Relaxed surfaces of SrCa4O6 (I4/mmm)

Miller indices refer to the conventional cell with roughly a = 3.4 Å, c = 26.3 Å. A slab's termination, or an adsorbate's site, needn't be the most stable one. Unless it was free, the lattice is the bulk crystal's, which may come from another functional.

A (001) slab (4 Ca, 6 O and 1 Sr atoms), relaxed in r2SCAN with the first 4 atoms held:
11
Lattice="3.4219 0 0 0 3.4219 0 0 0 26.2806" pbc="T T F"
O 1.711 1.711 11.44
Ca 0 0 11.468
O 0 0 13.817
Ca 1.711 1.711 13.813
O 0 0 7.704
Sr 1.711 1.711 8.566
O 0 0 9.196
Ca 0 0 16.204
O 1.711 1.711 16.213
O 0 0 18.536
Ca 1.711 1.711 18.556

A (110) slab (20 Ca, 30 O and 5 Sr atoms), relaxed in r2SCAN:
55
Lattice="4.8394 0 0 -2.4197 13.1503 0 0 0 25.0787" pbc="T T F"
Sr 0 0 7.553
O 2.42 0.739 7.596
O 0 12.411 7.596
O 0 3.038 7.805
Ca 2.42 3.055 7.831
Ca 0 5.379 7.78
O 2.42 5.384 7.814
O 0 7.767 7.814
Ca 2.42 7.772 7.78
Ca 0 10.095 7.831
O 2.42 10.112 7.805
Sr 2.42 0 10.048
O 0 0.733 10.041
O 2.42 12.417 10.041
Ca 0 3.015 10.142
O 2.42 2.989 10.134
O 0 5.379 10.144
O 2.42 7.771 10.144
Ca 2.42 10.136 10.142
O 0 10.161 10.134
Ca 2.42 5.384 10.155
Ca 0 7.766 10.155
Sr 0 0 12.539
O 2.42 0.733 12.539
O 0 2.985 12.539
Ca 2.42 3.014 12.539
Ca 0 5.368 12.539
O 2.42 5.376 12.539
O 0 7.774 12.539
Ca 2.42 7.783 12.539
Ca 0 10.137 12.539
O 2.42 10.165 12.539
O 0 12.417 12.539
Ca 0 3.015 14.937
O 2.42 2.989 14.945
O 0 5.379 14.935
Ca 2.42 5.384 14.924
Ca 0 7.766 14.924
O 2.42 7.771 14.935
Ca 2.42 10.136 14.937
O 0 10.161 14.945
Sr 2.42 0 15.031
O 0 0.733 15.037
O 2.42 12.417 15.037
Ca 2.42 3.055 17.248
Ca 0 10.095 17.248
O 0 3.038 17.274
Ca 0 5.379 17.298
O 2.42 5.384 17.265
O 0 7.767 17.265
Ca 2.42 7.772 17.298
O 2.42 10.112 17.274
Sr 0 0 17.525
O 2.42 0.739 17.483
O 0 12.411 17.483

A (112) slab (20 Ca, 30 O and 5 Sr atoms), relaxed in r2SCAN with the first 20 atoms held:
55
Lattice="4.8394 0 0 0 13.3711 0 0 0 26.8879" pbc="T T F"
O 0 6.764 11.619
Ca 2.42 6.769 11.619
Ca 0 9.075 12.044
O 2.42 9.102 12.049
O 0 11.334 12.459
Sr 2.42 12.057 12.592
O 0 12.78 12.726
O 2.42 1.642 13.136
Ca 0 1.669 13.141
O 0 3.98 13.566
Ca 2.42 3.975 13.566
Ca 0 6.331 13.999
O 2.42 6.326 13.998
Ca 2.42 8.637 14.423
O 0 8.664 14.428
O 2.42 10.897 14.839
Sr 0 11.62 14.972
O 2.42 12.343 15.105
O 0 1.204 15.516
Ca 2.42 1.231 15.521
O 0 12.495 7.375
Sr 2.42 0.153 7.68
O 0 0.473 7.998
O 2.42 2.519 8.494
Ca 0 2.603 8.607
Ca 2.42 4.838 8.905
O 0 4.874 8.916
Ca 0 7.166 9.293
O 2.42 7.163 9.323
O 2.42 11.721 9.587
Ca 2.42 9.401 9.745
O 0 9.482 9.771
Sr 0 12.084 9.859
O 2.42 13.057 10.236
Ca 2.42 2.03 10.82
O 0 2.179 10.826
Ca 0 4.433 11.248
O 2.42 4.418 11.205
O 2.42 3.52 15.936
Ca 0 3.552 15.899
O 0 5.867 16.331
Ca 2.42 5.886 16.324
Ca 0 8.283 16.844
O 2.42 8.178 16.857
O 0 10.57 17.257
Sr 2.42 11.505 17.513
O 0 12.005 17.562
O 2.42 0.727 17.802
Ca 0 0.857 17.774
O 0 3.079 18.212
Ca 2.42 3.091 18.246
Ca 0 5.392 18.642
O 2.42 5.377 18.632
Ca 2.42 7.584 19.043
O 0 7.586 19.05

A (114) slab (20 Ca, 30 O and 5 Sr atoms), relaxed in r2SCAN with the first 21 atoms held:
55
Lattice="4.8394 0 0 2.4197 14.0125 0 0 0 26.9493" pbc="T T F"
O 4.839 13.031 11.458
O 2.42 6.455 11.616
Ca 4.839 6.459 11.617
O 4.839 1.149 12.242
Ca 2.42 1.175 12.251
Ca 2.42 8.659 12.427
O 4.839 8.686 12.437
O 2.42 3.38 13.063
Ca 4.839 3.375 13.061
O 2.42 10.816 13.221
Sr 4.839 11.506 13.475
O 2.42 12.195 13.729
Ca 2.42 5.623 13.888
O 4.839 5.619 13.887
O 2.42 0.313 14.512
Ca 4.839 0.339 14.522
O 2.42 7.85 14.708
Ca 4.839 7.824 14.698
Ca 2.42 2.54 15.332
O 4.839 2.544 15.333
O 4.839 9.98 15.492
Ca 2.42 3.083 7.811
O 4.839 3.051 7.84
O 2.42 12.602 8.532
Ca 4.839 5.139 8.627
O 2.42 5.123 8.651
Sr 4.839 13.558 8.925
O 2.42 13.894 9.267
Ca 2.42 7.337 9.418
O 4.839 7.323 9.448
O 2.42 1.972 9.828
Ca 4.839 2.013 9.945
Ca 4.839 9.445 10.269
O 2.42 9.481 10.291
Ca 2.42 4.237 10.839
O 4.839 4.242 10.822
O 4.839 11.721 10.759
Sr 2.42 12.126 11.003
Sr 2.42 10.885 15.946
O 2.42 4.757 16.127
Ca 4.839 4.762 16.11
O 4.839 11.29 16.191
O 2.42 13.53 16.658
Ca 4.839 13.566 16.68
Ca 2.42 6.986 17.005
O 4.839 7.027 17.121
O 2.42 1.676 17.501
Ca 4.839 1.662 17.531
O 2.42 9.117 17.682
Sr 4.839 9.453 18.024
Ca 2.42 3.86 18.322
O 4.839 3.876 18.299
O 2.42 10.409 18.418
O 2.42 5.948 19.109
Ca 4.839 5.916 19.139
